Relaxed structures: Cmcm Y3Ge4(001) on Amm2 BaTiO3(010)

4 cells of Y3Ge4(001) on 4 of BaTiO3(010), with [1-10] along [001]; the film is strained by +4.6% and −0.2% in the plane and −1.5% along its normal. The learned potential PET-MAD placed the film on the substrate, for up to three pairs of terminations. DFT then relaxed up to 6 Å on each side of the interface, with the rest of the substrate held and the rest of the film rigid, and the same atoms of each slab alone.

The interface (28 Ba, 32 Ge, 84 O, 28 Ti and 24 Y atoms), relaxed in r2SCAN+rVV10:
196
Lattice="0 5.6833 0 -15.8863 0 0 0 0 48" pbc="T T F"
O -13.903 1.417 7.343
O -9.931 1.417 7.343
O -5.959 1.417 7.343
O -1.988 1.417 7.343
Ba -15.883 0.006 8.403
Ba -11.912 0.006 8.403
Ba -7.94 0.006 8.403
Ba -3.968 0.006 8.403
O -11.92 3.015 8.5
O -7.948 3.015 8.5
O -3.977 3.015 8.5
O -0.005 3.015 8.5
Ti -13.891 2.628 8.586
Ti -9.919 2.628 8.586
Ti -5.948 2.628 8.586
Ti -1.976 2.628 8.586
O -13.904 4.432 9.887
O -9.932 4.432 9.887
O -5.961 4.432 9.887
O -1.989 4.432 9.887
O -13.9 1.513 10.006
O -9.928 1.513 10.006
O -5.957 1.513 10.006
O -1.985 1.513 10.006
O -11.918 0.065 11.336
O -7.946 0.065 11.336
O -3.975 0.065 11.336
O -0.003 0.065 11.336
Ti -13.894 5.599 11.332
Ti -9.923 5.599 11.332
Ti -5.951 5.599 11.332
Ti -1.98 5.599 11.332
Ba -15.883 2.854 11.386
Ba -11.912 2.854 11.386
Ba -7.94 2.854 11.386
Ba -3.969 2.854 11.386
O -13.9 4.354 12.749
O -9.929 4.354 12.749
O -5.957 4.354 12.749
O -1.986 4.354 12.749
O -13.9 1.513 12.796
O -9.929 1.513 12.796
O -5.957 1.513 12.796
O -1.986 1.513 12.796
Ba -11.915 0.007 14.19
Ba -7.943 0.007 14.19
Ba -3.972 0.007 14.19
Ba 0 0.007 14.19
Ti -13.9 2.783 14.19
Ti -9.929 2.783 14.19
Ti -5.957 2.783 14.19
Ti -1.986 2.783 14.19
O -11.915 2.919 14.19
O -7.943 2.919 14.19
O -3.972 2.919 14.19
O 0 2.919 14.19
O -13.9 1.513 15.584
O -9.929 1.513 15.584
O -5.957 1.513 15.584
O -1.986 1.513 15.584
O -13.9 4.354 15.63
O -9.929 4.354 15.63
O -5.957 4.354 15.63
O -1.986 4.354 15.63
O -11.915 0.078 17.024
O -7.943 0.078 17.024
O -3.972 0.078 17.024
O 0 0.078 17.024
Ba -11.915 2.849 17.024
Ba -7.943 2.849 17.024
Ba -3.972 2.849 17.024
Ba 0 2.849 17.024
Ti -13.9 5.625 17.024
Ti -9.929 5.625 17.024
Ti -5.957 5.625 17.024
Ti -1.986 5.625 17.024
O -13.9 4.354 18.418
O -9.929 4.354 18.418
O -5.957 4.354 18.418
O -1.986 4.354 18.418
O -13.9 1.513 18.464
O -9.929 1.513 18.464
O -5.957 1.513 18.464
O -1.986 1.513 18.464
Ba -11.915 0.007 19.858
Ba -7.943 0.007 19.858
Ba -3.972 0.007 19.858
Ba 0 0.007 19.858
Ti -13.9 2.783 19.858
Ti -9.929 2.783 19.858
Ti -5.957 2.783 19.858
Ti -1.986 2.783 19.858
O -11.915 2.919 19.858
O -7.943 2.919 19.858
O -3.972 2.919 19.858
O 0 2.919 19.858
O -13.893 1.488 21.327
O -9.943 1.513 21.334
O -5.96 1.474 21.269
O -1.975 1.459 21.302
O -5.978 4.331 21.335
O -1.971 4.309 21.341
O -13.885 4.345 21.38
O -9.947 4.371 21.353
Ti -9.937 0.025 22.64
Ba -3.989 2.86 22.607
Ti -5.961 5.671 22.638
Ti -1.952 5.665 22.623
Ti -13.897 0.045 22.657
O -3.971 0.037 22.719
O -15.881 0.067 22.737
O -7.97 0.107 22.742
Ba -15.873 2.864 22.674
Ba -11.9 2.904 22.716
Ba -7.953 2.909 22.67
O -11.915 0.109 22.787
O -5.995 1.584 24.05
O -2.006 1.408 24.17
O -13.927 4.303 24.231
O -1.9 4.306 24.216
O -9.941 4.379 24.172
O -6 4.445 24.191
O -13.932 1.455 24.283
O -9.926 1.585 24.384
O -4.008 3.01 25.323
Ba -7.866 0.196 25.438
Ti -5.9 2.784 25.441
Ti -2.077 2.767 25.369
Ba -3.954 5.621 25.366
Ba -11.841 0.226 25.535
Ti -13.903 2.964 25.489
Ti -9.788 3.115 25.552
O -7.912 3.051 25.611
Ba -15.839 5.649 25.558
O -0.121 2.748 25.741
O -11.986 2.961 25.796
O -5.719 1.462 26.718
O -10.064 4.505 26.914
O -2.329 2.063 27.092
O -14.154 3.815 27.128
Y -0.269 2.539 28.032
Y -12.135 3.49 28.028
Y -4.207 1.311 28.279
Ge -13.532 0.854 28.443
Ge -5.6 3.996 28.421
Ge -9.483 1.883 28.538
Y -8.555 4.752 28.461
Ge -1.592 5.16 28.495
Ge -2.06 1.082 30.396
Ge -14.036 2.419 30.376
Ge -10.196 3.615 30.433
Y -15.224 5.197 30.404
Ge -6.118 5.341 30.42
Y -11.325 0.747 30.484
Y -7.251 2.304 30.494
Y -3.305 3.872 30.467
Ge -13.535 0.882 32.414
Ge -5.539 3.781 32.416
Ge -1.57 5.218 32.419
Ge -9.515 2.23 32.455
Y -4.368 0.907 32.586
Y -0.4 2.323 32.596
Y -12.358 3.653 32.618
Y -8.37 5.066 32.594
Ge -11.023 0.418 33.95
Ge -7.052 1.839 33.95
Ge -3.08 3.26 33.95
Ge -14.995 4.681 33.95
Y -13.669 1.392 35.325
Y -9.697 2.813 35.325
Y -5.725 4.234 35.325
Y -1.754 5.654 35.325
Ge -4.582 1.351 35.477
Ge -0.61 2.772 35.477
Ge -12.525 4.192 35.477
Ge -8.554 5.613 35.477
Y -6.843 1.364 37.387
Y -2.871 2.785 37.387
Y -14.786 4.206 37.387
Y -10.814 5.627 37.387
Ge -15.848 1.208 37.505
Ge -11.877 2.628 37.505
Ge -7.905 4.049 37.505
Ge -3.934 5.47 37.505
Ge -4.572 1.376 39.4
Ge -0.6 2.797 39.4
Ge -12.515 4.218 39.4
Ge -8.543 5.639 39.4
Y -13.669 1.348 39.596
Y -9.698 2.769 39.596
Y -5.726 4.19 39.596
Y -1.755 5.611 39.596
Ge -6.779 1.269 40.698
Ge -2.808 2.689 40.698
Ge -14.722 4.11 40.698
Ge -10.751 5.531 40.698

The strained slab of Cmcm Y3Ge4(001) alone (32 Ge and 24 Y atoms), relaxed in r2SCAN+rVV10:
56
Lattice="0 5.6833 0 -15.8863 0 0 0 0 25.6" pbc="T T F"
Y -4.351 0.827 6.697
Ge -13.527 0.977 6.655
Y -0.38 2.249 6.698
Ge -9.556 2.398 6.655
Y -12.294 3.67 6.697
Ge -5.584 3.818 6.655
Y -8.323 5.09 6.697
Ge -1.612 5.239 6.655
Y -11.246 0.918 8.705
Ge -2.183 1.024 8.658
Y -7.275 2.339 8.705
Ge -14.098 2.446 8.658
Y -3.303 3.76 8.705
Ge -10.127 3.866 8.658
Y -15.217 5.181 8.705
Ge -6.155 5.287 8.658
Ge -13.468 0.884 10.694
Ge -9.497 2.305 10.694
Ge -5.526 3.726 10.694
Ge -1.554 5.147 10.694
Y -4.379 0.844 10.833
Y -0.407 2.264 10.833
Y -12.321 3.685 10.833
Y -8.35 5.106 10.833
Ge -11.009 0.413 12.193
Ge -7.038 1.834 12.193
Ge -3.066 3.254 12.193
Ge -14.981 4.675 12.193
Y -13.655 1.386 13.568
Y -9.683 2.807 13.568
Y -5.712 4.228 13.568
Y -1.74 5.649 13.568
Ge -4.568 1.345 13.72
Ge -0.597 2.766 13.72
Ge -12.511 4.187 13.72
Ge -8.54 5.608 13.72
Y -6.829 1.359 15.629
Y -2.857 2.78 15.629
Y -14.772 4.2 15.629
Y -10.8 5.621 15.629
Ge -15.834 1.202 15.747
Ge -11.863 2.623 15.747
Ge -7.891 4.044 15.747
Ge -3.92 5.464 15.747
Ge -4.558 1.371 17.642
Ge -0.587 2.792 17.642
Ge -12.501 4.213 17.642
Ge -8.53 5.633 17.642
Y -13.656 1.343 17.838
Y -9.684 2.763 17.838
Y -5.712 4.184 17.838
Y -1.741 5.605 17.838
Ge -6.765 1.263 18.941
Ge -2.794 2.684 18.941
Ge -14.709 4.105 18.941
Ge -10.737 5.526 18.941

The interface (28 Ba, 32 Ge, 84 O, 28 Ti and 24 Y atoms), relaxed in r2SCAN+rVV10:
196
Lattice="0 5.6833 0 -15.8863 0 0 0 0 46.08" pbc="T T F"
O -13.903 1.417 6.589
O -9.931 1.417 6.589
O -5.959 1.417 6.589
O -1.988 1.417 6.589
Ba -15.883 0.006 7.649
Ba -11.912 0.006 7.649
Ba -7.94 0.006 7.649
Ba -3.968 0.006 7.649
O -11.92 3.015 7.746
O -7.948 3.015 7.746
O -3.977 3.015 7.746
O -0.005 3.015 7.746
Ti -13.891 2.628 7.832
Ti -9.919 2.628 7.832
Ti -5.948 2.628 7.832
Ti -1.976 2.628 7.832
O -13.904 4.432 9.133
O -9.932 4.432 9.133
O -5.961 4.432 9.133
O -1.989 4.432 9.133
O -13.9 1.513 9.252
O -9.928 1.513 9.252
O -5.957 1.513 9.252
O -1.985 1.513 9.252
O -11.918 0.065 10.582
O -7.946 0.065 10.582
O -3.975 0.065 10.582
O -0.003 0.065 10.582
Ba -15.883 2.854 10.632
Ba -11.912 2.854 10.632
Ba -7.94 2.854 10.632
Ba -3.969 2.854 10.632
Ti -13.894 5.599 10.578
Ti -9.923 5.599 10.578
Ti -5.951 5.599 10.578
Ti -1.98 5.599 10.578
O -13.9 1.513 12.042
O -9.929 1.513 12.042
O -5.957 1.513 12.042
O -1.986 1.513 12.042
O -13.9 4.354 11.995
O -9.929 4.354 11.995
O -5.957 4.354 11.995
O -1.986 4.354 11.995
Ba -11.915 0.007 13.436
Ba -7.943 0.007 13.436
Ba -3.972 0.007 13.436
Ba 0 0.007 13.436
Ti -13.9 2.783 13.436
Ti -9.929 2.783 13.436
Ti -5.957 2.783 13.436
Ti -1.986 2.783 13.436
O -11.915 2.919 13.436
O -7.943 2.919 13.436
O -3.972 2.919 13.436
O 0 2.919 13.436
O -13.9 1.513 14.83
O -9.929 1.513 14.83
O -5.957 1.513 14.83
O -1.986 1.513 14.83
O -13.9 4.354 14.876
O -9.929 4.354 14.876
O -5.957 4.354 14.876
O -1.986 4.354 14.876
O -11.915 0.078 16.27
O -7.943 0.078 16.27
O -3.972 0.078 16.27
O 0 0.078 16.27
Ba -11.915 2.849 16.27
Ba -7.943 2.849 16.27
Ba -3.972 2.849 16.27
Ba 0 2.849 16.27
Ti -13.9 5.625 16.27
Ti -9.929 5.625 16.27
Ti -5.957 5.625 16.27
Ti -1.986 5.625 16.27
O -13.9 1.513 17.71
O -9.929 1.513 17.71
O -5.957 1.513 17.71
O -1.986 1.513 17.71
O -13.9 4.354 17.664
O -9.929 4.354 17.664
O -5.957 4.354 17.664
O -1.986 4.354 17.664
Ba -11.915 0.007 19.104
Ba -7.943 0.007 19.104
Ba -3.972 0.007 19.104
Ba 0 0.007 19.104
Ti -13.9 2.783 19.104
Ti -9.929 2.783 19.104
Ti -5.957 2.783 19.104
Ti -1.986 2.783 19.104
O -11.915 2.919 19.104
O -7.943 2.919 19.104
O -3.972 2.919 19.104
O 0 2.919 19.104
O -13.895 1.452 20.54
O -1.988 1.478 20.545
O -9.927 1.483 20.555
O -5.959 1.5 20.566
O -13.893 4.305 20.601
O -9.916 4.335 20.604
O -1.996 4.332 20.595
O -5.965 4.354 20.61
Ti -9.925 0.007 21.884
Ti -5.964 0.016 21.893
Ba -15.884 2.87 21.895
Ba -11.924 2.872 21.901
Ba -7.94 2.906 21.91
Ba -3.958 2.902 21.92
Ti -13.889 5.682 21.872
Ti -1.996 5.68 21.892
O -15.882 0.057 21.974
O -11.902 0.059 21.982
O -7.942 0.104 22.006
O -3.983 0.088 21.994
O -13.871 1.487 23.377
O -9.922 1.545 23.439
O -2.009 1.537 23.398
O -5.961 1.587 23.496
O -13.879 4.289 23.509
O -9.925 4.391 23.473
O -5.979 4.444 23.468
O -1.982 4.381 23.46
Ba -15.869 5.655 24.629
Ba -3.928 0.103 24.746
Ti -13.927 2.738 24.729
Ti -1.905 2.815 24.724
Ti -9.946 2.881 24.675
Ti -5.949 2.962 24.688
Ba -11.965 5.634 24.711
Ba -7.987 0.139 24.8
O -15.865 2.833 24.829
O -11.884 2.913 24.99
O -7.93 3.122 24.957
O -4.021 3.142 24.954
O -13.729 1.386 26.117
O -2.252 1.787 26.179
O -9.777 1.966 26.306
O -5.956 2.154 26.422
Y -11.735 2.196 27.324
Y -3.949 2.699 27.26
Y -7.926 2.79 27.335
Ge -1.639 4.948 27.4
Ge -6.012 5.111 27.436
Ge -10.285 4.861 27.568
Ge -14.217 3.978 27.666
Y -15.144 1.072 27.753
Ge -3.846 5.551 28.519
Ge -8.251 0.181 28.66
Ge -12.571 5.379 29.111
Ge -0.656 3.608 29.223
Y -1.926 1.058 30.343
Y -13.85 2.686 30.421
Y -9.963 4.064 30.389
Y -6.054 5.328 30.415
Ge -11.022 1.36 30.462
Ge -7.205 2.568 30.468
Ge -3.184 3.903 30.497
Ge -15.045 5.552 30.523
Y -8.826 1.166 32.47
Ge -15.707 1.29 32.469
Y -4.854 2.587 32.47
Ge -11.736 2.71 32.469
Y -0.883 4.008 32.47
Ge -7.764 4.131 32.469
Y -12.798 5.428 32.47
Ge -3.793 5.552 32.469
Ge -11.09 1.195 34.445
Ge -7.118 2.615 34.445
Ge -3.147 4.036 34.445
Ge -15.062 5.457 34.445
Y -2.003 1.155 34.598
Y -13.917 2.576 34.598
Y -9.946 3.997 34.598
Y -5.974 5.418 34.598
Ge -8.609 0.678 35.987
Ge -4.637 2.099 35.987
Ge -0.666 3.52 35.987
Ge -12.581 4.941 35.987
Y -15.216 0.196 37.363
Y -11.244 1.617 37.363
Y -7.273 3.038 37.363
Y -3.301 4.458 37.363
Ge -6.125 0.161 37.494
Ge -2.153 1.582 37.494
Ge -14.068 3.003 37.494
Ge -10.096 4.424 37.494
Y -8.365 0.122 39.426
Y -4.393 1.542 39.426
Y -0.422 2.963 39.426
Y -12.336 4.384 39.426
Ge -1.6 0.183 39.533
Ge -13.514 1.604 39.533
Ge -9.543 3.024 39.533
Ge -5.571 4.445 39.533

The strained slab of Cmcm Y3Ge4(001) alone (32 Ge and 24 Y atoms), relaxed in r2SCAN+rVV10:
56
Lattice="0 5.6833 0 -15.8863 0 0 0 0 25.6" pbc="T T F"
Ge -2.084 1.421 6.668
Ge -13.999 2.841 6.669
Ge -10.027 4.26 6.668
Ge -6.055 5.682 6.668
Y -15.19 0.122 7.132
Y -11.218 1.542 7.132
Y -7.246 2.963 7.132
Y -3.275 4.384 7.132
Ge -8.422 0.275 7.81
Ge -4.451 1.697 7.813
Ge -0.479 3.119 7.814
Ge -12.393 4.538 7.811
Y -2.012 1.214 9.746
Y -13.926 2.635 9.746
Y -9.955 4.056 9.746
Y -5.984 5.477 9.746
Ge -11.111 1.282 9.988
Ge -7.14 2.703 9.988
Ge -3.168 4.124 9.988
Ge -15.083 5.545 9.988
Y -8.843 1.259 11.875
Ge -15.724 1.383 11.874
Y -4.871 2.68 11.875
Ge -11.753 2.804 11.874
Y -0.9 4.101 11.875
Ge -7.781 4.224 11.874
Y -12.815 5.521 11.875
Ge -3.81 5.645 11.874
Ge -11.107 1.288 13.85
Ge -7.135 2.708 13.85
Ge -3.164 4.129 13.85
Ge -15.079 5.55 13.85
Y -2.02 1.248 14.003
Y -13.934 2.669 14.003
Y -9.963 4.09 14.003
Y -5.991 5.511 14.003
Ge -8.626 0.772 15.392
Ge -4.654 2.192 15.392
Ge -0.683 3.613 15.392
Ge -12.598 5.034 15.392
Y -15.233 0.289 16.768
Y -11.261 1.71 16.768
Y -7.29 3.131 16.768
Y -3.318 4.551 16.768
Ge -6.142 0.254 16.899
Ge -2.17 1.675 16.899
Ge -14.085 3.096 16.899
Ge -10.113 4.517 16.899
Y -8.382 0.215 18.831
Y -4.41 1.636 18.831
Y -0.439 3.056 18.831
Y -12.353 4.477 18.831
Ge -1.617 0.276 18.938
Ge -13.531 1.697 18.938
Ge -9.56 3.118 18.938
Ge -5.588 4.538 18.938

The interface (28 Ba, 32 Ge, 84 O, 28 Ti and 24 Y atoms), relaxed in r2SCAN+rVV10:
196
Lattice="0 5.6833 0 -15.8863 0 0 0 0 46.08" pbc="T T F"
O -13.903 1.417 6.561
O -9.931 1.417 6.561
O -5.959 1.417 6.561
O -1.988 1.417 6.561
Ba -15.883 0.006 7.62
Ba -11.912 0.006 7.62
Ba -7.94 0.006 7.62
Ba -3.968 0.006 7.62
O -11.92 3.015 7.718
O -7.948 3.015 7.718
O -3.977 3.015 7.718
O -0.005 3.015 7.718
Ti -13.891 2.628 7.803
Ti -9.919 2.628 7.803
Ti -5.948 2.628 7.803
Ti -1.976 2.628 7.803
O -13.904 4.432 9.104
O -9.932 4.432 9.104
O -5.961 4.432 9.104
O -1.989 4.432 9.104
O -13.9 1.513 9.223
O -9.928 1.513 9.223
O -5.957 1.513 9.223
O -1.985 1.513 9.223
Ti -13.894 5.599 10.55
Ti -9.923 5.599 10.55
Ti -5.951 5.599 10.55
Ti -1.98 5.599 10.55
O -11.918 0.065 10.553
O -7.946 0.065 10.553
O -3.975 0.065 10.553
O -0.003 0.065 10.553
Ba -15.883 2.854 10.603
Ba -11.912 2.854 10.603
Ba -7.94 2.854 10.603
Ba -3.969 2.854 10.603
O -13.9 1.513 12.013
O -9.929 1.513 12.013
O -5.957 1.513 12.013
O -1.986 1.513 12.013
O -13.9 4.354 11.967
O -9.929 4.354 11.967
O -5.957 4.354 11.967
O -1.986 4.354 11.967
Ba -11.915 0.007 13.407
Ba -7.943 0.007 13.407
Ba -3.972 0.007 13.407
Ba 0 0.007 13.407
Ti -13.9 2.783 13.407
Ti -9.929 2.783 13.407
Ti -5.957 2.783 13.407
Ti -1.986 2.783 13.407
O -11.915 2.919 13.407
O -7.943 2.919 13.407
O -3.972 2.919 13.407
O 0 2.919 13.407
O -13.9 1.513 14.801
O -9.929 1.513 14.801
O -5.957 1.513 14.801
O -1.986 1.513 14.801
O -13.9 4.354 14.848
O -9.929 4.354 14.848
O -5.957 4.354 14.848
O -1.986 4.354 14.848
O -11.915 0.078 16.241
O -7.943 0.078 16.241
O -3.972 0.078 16.241
O 0 0.078 16.241
Ba -11.915 2.849 16.241
Ba -7.943 2.849 16.241
Ba -3.972 2.849 16.241
Ba 0 2.849 16.241
Ti -13.9 5.625 16.241
Ti -9.929 5.625 16.241
Ti -5.957 5.625 16.241
Ti -1.986 5.625 16.241
O -13.9 4.354 17.635
O -9.929 4.354 17.635
O -5.957 4.354 17.635
O -1.986 4.354 17.635
O -13.9 1.513 17.682
O -9.929 1.513 17.682
O -5.957 1.513 17.682
O -1.986 1.513 17.682
Ba -11.915 0.007 19.076
Ba -7.943 0.007 19.076
Ba -3.972 0.007 19.076
Ba 0 0.007 19.076
Ti -13.9 2.783 19.076
Ti -9.929 2.783 19.076
Ti -5.957 2.783 19.076
Ti -1.986 2.783 19.076
O -11.915 2.919 19.076
O -7.943 2.919 19.076
O -3.972 2.919 19.076
O 0 2.919 19.076
O -13.896 1.489 20.483
O -9.932 1.467 20.507
O -5.965 1.507 20.529
O -1.993 1.495 20.509
O -13.901 4.34 20.54
O -5.961 4.376 20.547
O -9.925 4.324 20.567
O -1.996 4.349 20.563
Ti -9.911 0.003 21.863
Ti -1.997 0.005 21.873
O -11.917 0.057 21.933
Ti -5.961 0.059 21.905
O -0.005 0.078 21.923
Ba -15.855 2.888 21.868
Ba -11.922 2.883 21.883
Ba -7.927 2.89 21.9
Ba -3.989 2.905 21.885
Ti -13.883 5.662 21.883
O -7.972 0.086 21.952
O -3.98 0.091 21.966
O -13.893 1.544 23.298
O -6.04 4.328 23.306
O -9.984 1.455 23.354
O -1.971 1.52 23.371
O -13.889 4.42 23.385
O -2.01 4.455 23.417
O -5.984 1.432 23.47
O -9.931 4.341 23.454
Ti -9.895 2.8 24.595
Ti -1.891 2.892 24.569
O -4.048 3.038 24.588
Ti -5.88 3.065 24.646
Ba -15.817 0.076 24.667
Ba -11.933 0.067 24.731
Ti -13.838 2.783 24.691
O -8.036 2.845 24.729
O -11.953 2.94 24.704
O -0.007 3.029 24.665
Ba -7.934 0.091 24.858
Ba -3.947 0.136 24.867
O -14.025 1.499 26.02
O -6.109 4.283 26.055
O -9.994 1.503 26.248
O -2.205 2.2 26.209
Ge -9.53 3.133 27.36
Ge -13.376 4.351 27.364
Ge -5.283 1.571 27.529
Ge -1.347 5.603 27.521
Y -14.351 1.498 28.121
Y -10.37 0.292 28.177
Y -2.424 2.816 28.205
Y -6.341 4.306 28.16
Ge -7.598 1.395 28.492
Ge -11.654 3.091 28.621
Ge -3.632 5.659 28.578
Ge -15.523 4.284 28.681
Ge -12.136 1.456 30.441
Y -5.34 1.544 30.549
Ge -0.21 2.787 30.531
Y -9.281 2.952 30.498
Ge -4.207 4.268 30.525
Ge -8.164 5.66 30.472
Y -1.338 0.099 30.579
Y -13.26 4.439 30.596
Ge -3.584 0.134 32.499
Ge -7.555 1.555 32.499
Ge -11.527 2.976 32.499
Ge -15.499 4.397 32.499
Y -10.383 0.174 32.652
Y -14.354 1.594 32.652
Y -2.44 3.015 32.652
Y -6.411 4.436 32.652
Ge -1.12 0.615 34.018
Ge -5.091 2.036 34.018
Ge -9.063 3.457 34.018
Ge -13.035 4.878 34.018
Y -7.735 1.088 35.398
Y -11.707 2.509 35.398
Y -15.678 3.929 35.398
Y -3.763 5.35 35.398
Ge -14.531 1.122 35.529
Ge -2.617 2.543 35.529
Ge -6.588 3.963 35.529
Ge -10.56 5.384 35.529
Y -0.884 1.152 37.523
Y -4.856 2.573 37.523
Y -8.828 3.994 37.523
Y -12.799 5.414 37.523
Ge -9.926 1.256 37.551
Ge -13.897 2.676 37.551
Ge -1.982 4.097 37.551
Ge -5.954 5.518 37.551
Y -7.76 1.034 39.528
Y -11.732 2.455 39.528
Y -15.703 3.875 39.528
Y -3.789 5.296 39.528
Ge -14.484 1.187 39.563
Ge -2.569 2.608 39.563
Ge -6.54 4.029 39.563
Ge -10.512 5.449 39.563

The strained slab of Cmcm Y3Ge4(001) alone (32 Ge and 24 Y atoms), relaxed in r2SCAN+rVV10:
56
Lattice="0 5.6833 0 -15.8863 0 0 0 0 25.6" pbc="T T F"
Ge -1.4 0.055 6.671
Ge -5.371 1.478 6.672
Ge -9.344 2.896 6.67
Ge -13.316 4.314 6.669
Y -10.415 0.122 7.756
Y -14.388 1.542 7.756
Y -2.474 2.963 7.757
Y -6.444 4.384 7.757
Ge -3.618 0.148 7.957
Ge -7.589 1.57 7.958
Ge -11.56 2.992 7.96
Ge -15.532 4.412 7.96
Ge -8.21 0.024 9.838
Ge -12.182 1.444 9.838
Ge -0.267 2.865 9.838
Ge -4.239 4.287 9.839
Y -1.358 0.155 9.985
Y -5.329 1.576 9.985
Y -9.3 2.997 9.985
Y -13.272 4.418 9.985
Ge -3.615 0.134 11.879
Ge -7.587 1.555 11.879
Ge -11.559 2.976 11.879
Ge -15.53 4.396 11.879
Y -10.414 0.173 12.032
Y -14.386 1.594 12.032
Y -2.471 3.015 12.032
Y -6.443 4.436 12.032
Ge -1.151 0.615 13.397
Ge -5.123 2.036 13.397
Ge -9.095 3.457 13.397
Ge -13.066 4.878 13.397
Y -7.766 1.088 14.778
Y -11.738 2.509 14.778
Y -15.71 3.929 14.778
Y -3.795 5.35 14.778
Ge -14.563 1.122 14.908
Ge -2.648 2.542 14.908
Ge -6.62 3.963 14.908
Ge -10.591 5.384 14.908
Y -0.916 1.152 16.902
Ge -9.957 1.256 16.931
Y -4.887 2.573 16.902
Ge -13.928 2.676 16.931
Y -8.859 3.993 16.902
Ge -2.014 4.097 16.931
Y -12.831 5.414 16.902
Ge -5.985 5.518 16.931
Y -7.792 1.034 18.907
Ge -14.515 1.187 18.942
Y -11.763 2.454 18.907
Ge -2.6 2.608 18.942
Y -15.735 3.875 18.907
Ge -6.572 4.028 18.942
Y -3.82 5.296 18.907
Ge -10.543 5.449 18.942
